Relaxed structures: R-3c AlF3(0001) on Fdd2 PtF4(010)

4 cells of AlF3(0001) on 3 of PtF4(010), with [11-20] along [100]; the film is strained by −0.1% and −3.7% in the plane and +0.8% along its normal. The learned potential PET-MAD placed the film on the substrate, for up to three pairs of terminations. DFT then relaxed up to 6 Å on each side of the interface, with the rest of the substrate held and the rest of the film rigid, and the same atoms of each slab alone.

The interface (36 Al, 204 F and 24 Pt atoms), relaxed in r2SCAN+rVV10:
264
Lattice="7.9224 4.7468 0 -8.2273 4.7468 0 0 0 53.76" pbc="T T F"
F -3.838 4.849 7.209
F 1.545 4.849 7.209
F 6.928 4.849 7.209
F -6.651 4.852 7.9
F -1.268 4.852 7.9
F 4.116 4.852 7.9
Pt -0.038 0.374 8.797
Pt -2.882 5.121 8.797
Pt 2.501 5.121 8.797
F -3.114 3.351 9.342
F 2.269 3.351 9.342
F -0.575 8.098 9.342
F -4.646 5.592 9.684
F 0.737 5.592 9.684
F 6.12 5.592 9.684
F -0.473 3.162 10.332
F 4.91 3.162 10.332
F 2.066 7.909 10.332
F 0.95 0.809 10.492
F -1.894 5.556 10.492
F 3.49 5.556 10.492
Pt -5.56 4.8 11.23
Pt -0.177 4.8 11.23
Pt 5.206 4.8 11.23
F -3.929 4.2 11.956
F 1.454 4.2 11.956
F 6.837 4.2 11.956
F -2.482 1.873 12.091
F 2.901 1.873 12.091
F 0.057 6.619 12.091
F -6.582 4.224 12.811
F -1.199 4.224 12.811
F 4.185 4.224 12.811
F 0.171 1.864 12.858
F -2.673 6.611 12.858
F 2.71 6.611 12.858
Pt -1.437 2.399 13.667
Pt 3.946 2.399 13.667
Pt 1.102 7.145 13.667
F -3.173 3.076 14.48
F 2.211 3.076 14.48
F -4.603 5.466 14.469
F 0.781 5.466 14.469
F 6.164 5.466 14.469
F -0.633 7.823 14.48
F 0.933 0.72 15.263
F -0.481 3.076 15.252
F 4.902 3.076 15.252
F -1.911 5.466 15.263
F 3.472 5.466 15.263
F 2.058 7.823 15.252
Pt -4.129 2.399 16.065
Pt 1.255 2.399 16.065
Pt -1.59 7.145 16.065
F -2.497 1.89 16.868
F 2.887 1.89 16.868
F -3.907 4.248 16.878
F 1.476 4.248 16.878
F 6.859 4.248 16.878
F 0.042 6.637 16.868
F 0.206 1.875 17.651
F -6.61 4.263 17.662
F -1.227 4.263 17.662
F 4.156 4.263 17.662
F -2.638 6.622 17.651
F 2.746 6.622 17.651
Pt -0.015 0.025 18.464
Pt -2.859 4.772 18.464
Pt 2.524 4.772 18.464
F -3.181 3.093 19.267
F 2.203 3.093 19.267
F -4.595 5.449 19.277
F 0.789 5.449 19.277
F 6.172 5.449 19.277
F -0.641 7.84 19.267
F 0.941 0.702 20.05
F -0.489 3.093 20.061
F 4.894 3.093 20.061
F -1.903 5.449 20.05
F 3.48 5.449 20.05
F 2.05 7.84 20.061
Pt -5.551 4.772 20.863
Pt -0.168 4.772 20.863
Pt 5.216 4.772 20.863
F -3.937 4.223 21.646
F 2.934 1.855 21.7
F 1.439 4.249 21.679
F 6.825 4.261 21.684
F -2.521 1.842 21.804
F -0.013 6.565 21.83
F 0.105 1.901 22.224
F -6.681 4.15 22.317
F -2.587 6.652 22.348
F 4.164 4.244 22.434
F 2.635 6.599 22.362
F -1.19 4.202 22.453
Pt -4.179 7.124 23.218
Pt -1.345 2.358 23.311
Pt 1.124 7.145 23.322
F -4.317 5.415 23.959
F 1.111 0.713 24.097
F 0.875 5.522 24.226
F 6.294 5.477 24.211
F 2.413 2.968 24.257
F -2.902 3.077 24.411
F -0.419 7.966 24.46
F -5.627 3.249 24.681
F 5.005 3.153 24.744
F -0.2 2.935 24.82
F 3.36 5.68 24.904
F -1.665 5.728 24.984
Pt 1.409 1.861 25.534
Pt -4.169 2.521 25.812
Pt -1.697 7.385 25.882
F -5.385 5.612 26.218
F 0.374 0.846 26.84
F -3.449 4.186 26.77
F 6.271 4.261 27.041
F 0.716 4.969 26.988
F -0.217 7.227 27.115
F -2.909 1.946 27.171
F 3.783 4.408 27.184
F -3.072 6.903 27.164
F 2.389 6.948 27.152
F 1.734 2.775 27.278
F -0.846 3.035 27.744
Al -2.618 3.544 28.227
Al 1.016 6.112 28.151
Al 0.651 1.846 28.346
Al 4.905 3.771 28.253
F -2.577 5.147 29.021
F -4.341 3.475 29.075
F -6.259 5.396 29.077
F 1.137 7.637 29.141
F -0.462 0.906 29.3
F 2.153 5.249 29.266
F -0.298 5.705 29.311
F -2.076 7.633 29.292
F 3.615 3.134 29.362
F 5.098 5.193 29.362
F 0.997 3.02 29.56
F -2.075 2.818 29.681
Al -5.753 3.918 30.15
Al -1.729 6.16 30.292
Al 2.321 3.847 30.401
Al -1.716 1.321 30.507
F -7.139 4.34 31.303
F -4.701 4.821 31.278
F -3.134 6.646 31.34
F 2.494 7.173 31.288
F 6.497 4.627 31.447
F -1.512 4.697 31.351
F 3.435 4.756 31.42
F -0.686 7.097 31.405
F -0.53 2.284 31.489
F 2.55 2.397 31.464
F 0.984 4.419 31.488
F -2.979 1.925 31.564
Al -4.5 6.197 32.442
Al -0.386 3.807 32.461
Al 3.527 6.216 32.466
Al -0.51 8.544 32.459
F -0.09 0.526 33.516
F -4.203 2.899 33.516
F 0.762 2.91 33.514
F 3.872 2.899 33.516
F -1.737 3.284 33.516
F -3.351 5.283 33.514
F -0.242 5.272 33.516
F 4.724 5.283 33.514
F -5.851 5.657 33.516
F 2.224 5.657 33.516
F 0.61 7.657 33.514
F -1.89 8.03 33.516
Al 1.023 1.453 34.563
Al -3.09 3.826 34.563
Al 4.984 3.826 34.563
Al 0.871 6.2 34.563
F -0.328 1.998 35.611
F -2.829 2.368 35.609
F 2.135 2.381 35.61
F -4.442 4.371 35.611
F 3.633 4.371 35.611
F -6.942 4.742 35.609
F 1.133 4.742 35.609
F -1.978 4.755 35.61
F 6.097 4.755 35.61
F -0.481 6.745 35.611
F -2.981 7.115 35.609
F 1.983 7.128 35.61
Al -1.668 1.453 36.66
Al -5.782 3.826 36.66
Al 2.293 3.826 36.66
Al -1.82 6.2 36.66
F -0.507 0.536 37.709
F -4.621 2.91 37.709
F -1.512 2.899 37.71
F 3.454 2.91 37.709
F 0.954 3.284 37.71
F -5.625 5.272 37.71
F -0.66 5.283 37.709
F 2.45 5.272 37.71
F -3.159 5.657 37.71
F 4.916 5.657 37.71
F -1.664 7.646 37.71
F 0.802 8.03 37.71
Al -0.399 3.826 38.757
Al -4.513 6.2 38.757
Al 3.562 6.2 38.757
Al -0.551 8.573 38.757
F 2.364 1.998 39.805
F -3.248 2.381 39.804
F -0.137 2.368 39.804
F -1.75 4.371 39.805
F 6.325 4.371 39.805
F -4.251 4.742 39.804
F 3.824 4.742 39.804
F -7.362 4.755 39.804
F 0.713 4.755 39.804
F 2.211 6.745 39.805
F -3.4 7.128 39.804
F -0.289 7.115 39.804
Al -3.093 3.845 40.845
Al 0.868 6.218 40.845
Al 1.011 1.455 40.864
Al 4.972 3.829 40.864
F -0.346 0.935 41.931
F 1.155 2.926 41.891
F -1.922 2.957 41.89
F -4.433 3.315 41.894
F 3.615 3.308 41.931
F -6.046 5.295 41.946
F -2.963 5.307 41.912
F 2.039 5.33 41.89
F 5.116 5.299 41.891
F -0.472 5.689 41.894
F -2.084 7.669 41.946
F 0.998 7.68 41.912
Al -1.75 1.527 42.954
Al -5.767 3.803 42.967
Al 2.211 3.9 42.954
Al -1.806 6.177 42.967
F -3.114 2.076 43.959
F -0.617 2.337 44.042
F 2.458 2.394 43.984
F -7.113 4.432 44.049
F 0.848 4.45 43.959
F 3.344 4.71 44.042
F -1.544 4.775 43.976
F 6.419 4.768 43.984
F -3.152 6.806 44.049
F 2.417 7.149 43.976
F -4.694 4.759 44.119
F -0.733 7.133 44.119
Al -4.58 6.308 44.892
Al -0.619 8.681 44.892
Al -0.355 3.72 45.158
Al 3.606 6.094 45.158
F 0.902 3.049 46.028
F 4.863 5.422 46.028
F -1.577 3.952 46.254
F 2.384 6.325 46.254
F -4.451 6.456 46.495
F -0.49 8.829 46.495

The strained slab of R-3c AlF3(0001) alone (36 Al and 108 F atoms), relaxed in r2SCAN+rVV10:
144
Lattice="7.9224 4.7468 0 -8.2273 4.7468 0 0 0 33.6" pbc="T T F"
F 1.156 1.383 6.968
F 4.535 3.849 7.049
F 0.815 6.083 7.018
F -3.487 3.658 7.059
F -1.139 2.883 7.777
F 6.776 4.952 7.765
Al 0.092 1.665 8.159
Al -2.807 3.609 8.543
Al 5.333 4.055 8.454
Al 0.992 6.148 8.616
F 1.174 2.949 9.221
F -2.747 5.227 9.284
F -1.92 7.608 9.34
F 2.214 5.226 9.361
F 1.112 7.664 9.376
F -4.292 3.173 9.473
F 3.855 3.357 9.465
F -5.866 5.237 9.485
F -0.383 5.59 9.479
F 5.154 5.426 9.568
F -0.238 1.044 9.77
F -1.885 2.979 9.906
Al 2.36 3.669 10.393
Al -5.678 3.889 10.478
Al -1.795 6.173 10.505
Al -1.648 1.435 10.771
F 2.592 2.302 11.531
F 0.953 4.268 11.472
F -3.155 6.715 11.513
F 2.412 7.11 11.538
F -7.098 4.321 11.58
F 6.479 4.647 11.626
F -4.583 4.693 11.646
F 3.358 4.72 11.572
F -1.518 4.763 11.596
F -0.692 7.113 11.556
F -3.019 1.963 11.717
F -0.526 2.3 11.796
Al -4.492 6.183 12.636
Al 3.526 6.174 12.639
Al -0.509 8.555 12.648
Al -0.356 3.833 12.653
F -0.079 0.526 13.7
F -4.193 2.899 13.7
F 0.773 2.91 13.698
F 3.882 2.899 13.7
F -1.727 3.284 13.7
F -3.341 5.283 13.698
F -0.232 5.273 13.7
F 4.734 5.283 13.698
F -5.84 5.657 13.7
F 2.235 5.657 13.7
F 0.62 7.657 13.698
F -1.879 8.031 13.7
Al 1.034 1.453 14.747
Al -3.08 3.827 14.747
Al 4.995 3.826 14.747
Al 0.881 6.2 14.747
F -0.318 1.998 15.795
F -2.818 2.368 15.793
F 2.146 2.381 15.794
F -4.431 4.371 15.795
F 3.644 4.371 15.795
F -6.932 4.742 15.793
F 1.143 4.742 15.793
F -1.968 4.755 15.794
F 6.107 4.755 15.794
F -0.47 6.745 15.795
F -2.97 7.115 15.793
F 1.993 7.128 15.794
Al -1.658 1.453 16.844
Al -5.771 3.827 16.844
Al 2.304 3.827 16.844
Al -1.81 6.2 16.844
F -0.497 0.536 17.892
F -4.61 2.91 17.892
F -1.501 2.899 17.894
F 3.465 2.91 17.892
F 0.965 3.284 17.894
F -5.615 5.273 17.894
F -0.649 5.283 17.892
F 2.46 5.273 17.894
F -3.149 5.657 17.894
F 4.926 5.657 17.894
F -1.654 7.646 17.894
F 0.813 8.031 17.894
Al -0.388 3.826 18.941
Al -4.502 6.2 18.941
Al 3.573 6.2 18.941
Al -0.541 8.573 18.941
F 2.374 1.998 19.989
F -3.237 2.381 19.988
F -0.126 2.368 19.988
F -1.74 4.371 19.989
F 6.335 4.371 19.989
F -4.24 4.742 19.988
F 3.835 4.742 19.988
F -7.351 4.755 19.988
F 0.724 4.755 19.988
F 2.222 6.745 19.989
F -3.39 7.128 19.988
F -0.279 7.115 19.988
Al 1.021 1.455 21.048
Al -3.082 3.845 21.029
Al 4.982 3.829 21.048
Al 0.879 6.218 21.029
F -0.335 0.935 22.115
F 1.166 2.926 22.074
F -1.912 2.957 22.073
F -4.423 3.315 22.077
F 3.626 3.308 22.115
F -6.035 5.296 22.13
F -2.953 5.307 22.096
F 2.049 5.33 22.073
F 5.127 5.299 22.074
F -0.461 5.689 22.077
F -2.074 7.669 22.13
F 1.009 7.68 22.096
Al -1.739 1.527 23.138
Al 2.222 3.9 23.138
Al -5.757 3.803 23.151
Al -1.796 6.177 23.151
F -3.103 2.076 24.143
F 0.858 4.45 24.143
F -0.607 2.337 24.226
F 2.469 2.394 24.168
F -7.103 4.433 24.233
F 3.355 4.71 24.226
F -1.534 4.775 24.16
F 6.43 4.768 24.168
F -3.141 6.806 24.233
F 2.427 7.149 24.16
F -4.683 4.759 24.303
F -0.722 7.133 24.303
Al -4.57 6.308 25.076
Al -0.609 8.681 25.076
Al -0.345 3.72 25.341
Al 3.616 6.094 25.341
F 0.912 3.049 26.212
F 4.873 5.423 26.212
F -1.566 3.952 26.438
F 2.395 6.325 26.438
F -4.441 6.456 26.679
F -0.479 8.829 26.679

The strained slab of R-3c AlF3(0001) alone (36 Al and 108 F atoms), relaxed in r2SCAN+rVV10:
144
Lattice="7.9224 4.7468 0 -8.2273 4.7468 0 0 0 35.84" pbc="T T F"
F -0.048 5.921 7.101
F -4.459 3.561 7.236
Al -0.06 5.92 8.714
Al -4.463 3.726 8.852
F -6.183 4.598 9.265
F 0.606 2.694 9.434
F 4.415 5.165 9.433
F -2.987 2.855 9.519
F 1.227 5.059 9.489
F -3.851 5.194 9.506
F -2.661 7.401 9.488
F 0.087 7.447 9.493
F -1.361 5.246 9.578
F 2.549 7.295 9.773
Al 1.248 3.631 10.641
Al -2.734 6.115 10.553
Al 5.106 6.121 10.584
Al 1.231 8.305 10.608
F -1.558 2.267 11.513
F -0.146 8.989 11.518
F 1.654 2.191 11.615
F -2.562 4.616 11.639
F 2.435 4.574 11.592
F 5.639 4.666 11.571
F -4.125 6.598 11.615
F -0.047 4.238 11.656
F -5.601 4.514 11.688
F 3.89 6.626 11.748
F -1.608 6.933 11.709
F 1.308 6.896 11.745
Al -1.501 8.448 12.638
Al -1.423 3.684 12.666
Al -5.445 6.03 12.68
Al 2.543 6.018 12.728
F 2.91 2.75 13.726
F -0.246 2.755 13.693
F -2.74 3.119 13.723
F -4.301 5.143 13.741
F -1.23 5.123 13.741
F 3.734 5.133 13.733
F 6.885 5.136 13.704
F -6.817 5.527 13.733
F -0.352 7.544 13.748
F -2.868 7.94 13.709
F 1.229 5.453 13.767
F 2.705 7.481 13.778
Al 0.033 1.321 14.782
Al -4.081 3.694 14.782
Al 3.994 3.694 14.782
Al -0.119 6.067 14.782
F -1.316 1.865 15.832
F -3.82 2.238 15.831
F 1.143 2.245 15.832
F -5.429 4.238 15.832
F 2.646 4.238 15.832
F -7.934 4.611 15.831
F -2.971 4.619 15.832
F 0.141 4.611 15.831
F 5.104 4.619 15.832
F -1.468 6.612 15.832
F -3.972 6.985 15.831
F 0.991 6.992 15.832
Al 1.303 3.694 16.88
Al -2.811 6.068 16.88
Al 5.264 6.068 16.88
Al 1.15 8.441 16.88
F -2.501 2.769 17.927
F 2.465 2.776 17.926
F -0.04 3.151 17.927
F -6.615 5.143 17.927
F -1.648 5.149 17.926
F 1.46 5.143 17.927
F 6.426 5.149 17.926
F -4.154 5.525 17.927
F 3.921 5.525 17.927
F -2.654 7.516 17.927
F 2.313 7.522 17.926
F -0.192 7.898 17.927
Al -1.389 3.694 18.976
Al -5.503 6.067 18.976
Al 2.572 6.067 18.976
Al -1.542 8.441 18.976
F 1.376 1.865 20.027
F -1.128 2.238 20.025
F -2.738 4.238 20.027
F 5.337 4.238 20.027
F -5.242 4.611 20.025
F -0.279 4.619 20.027
F 2.833 4.611 20.025
F 1.223 6.612 20.027
F -4.393 6.992 20.027
F -1.281 6.985 20.025
F 3.682 6.992 20.027
F -0.431 9.365 20.027
Al 0.033 1.321 21.074
Al -4.08 3.694 21.074
Al 3.995 3.694 21.074
Al -0.119 6.068 21.074
F -1.307 0.8 22.138
F -2.896 2.815 22.112
F 0.209 2.779 22.135
F -5.442 3.147 22.11
F 2.654 3.173 22.138
F -7.045 5.139 22.135
F -3.954 5.15 22.136
F 1.065 5.189 22.112
F 4.17 5.152 22.135
F -1.481 5.52 22.11
F -3.084 7.513 22.135
F 0.007 7.523 22.136
Al 1.297 3.754 23.185
Al -2.833 6.054 23.176
Al 5.259 6.128 23.185
Al 1.128 8.427 23.176
F -1.554 2.295 24.246
F -0.086 4.348 24.16
F -5.637 4.598 24.194
F -2.59 4.619 24.243
F 2.408 4.669 24.246
F 3.875 6.721 24.16
F -1.676 6.972 24.194
F 1.371 6.993 24.243
F 1.588 2.332 24.265
F 5.549 4.705 24.265
F -4.182 6.67 24.259
F -0.22 9.043 24.259
Al -5.564 6.036 25.208
Al -1.603 8.41 25.208
Al -1.346 3.733 25.308
Al 2.615 6.107 25.308
F -1.417 5.347 26.327
F -4.248 5.396 26.34
F 2.545 7.721 26.327
F -0.286 7.769 26.34
F 1.576 0.992 26.43
F -0.231 3.113 26.389
F -2.757 3.227 26.369
F 5.538 3.365 26.43
F 3.731 5.486 26.389
F 1.205 5.6 26.369
Al -4.154 3.86 27.132
Al -0.192 6.233 27.132
F -4.133 3.921 28.762
F -0.171 6.295 28.762
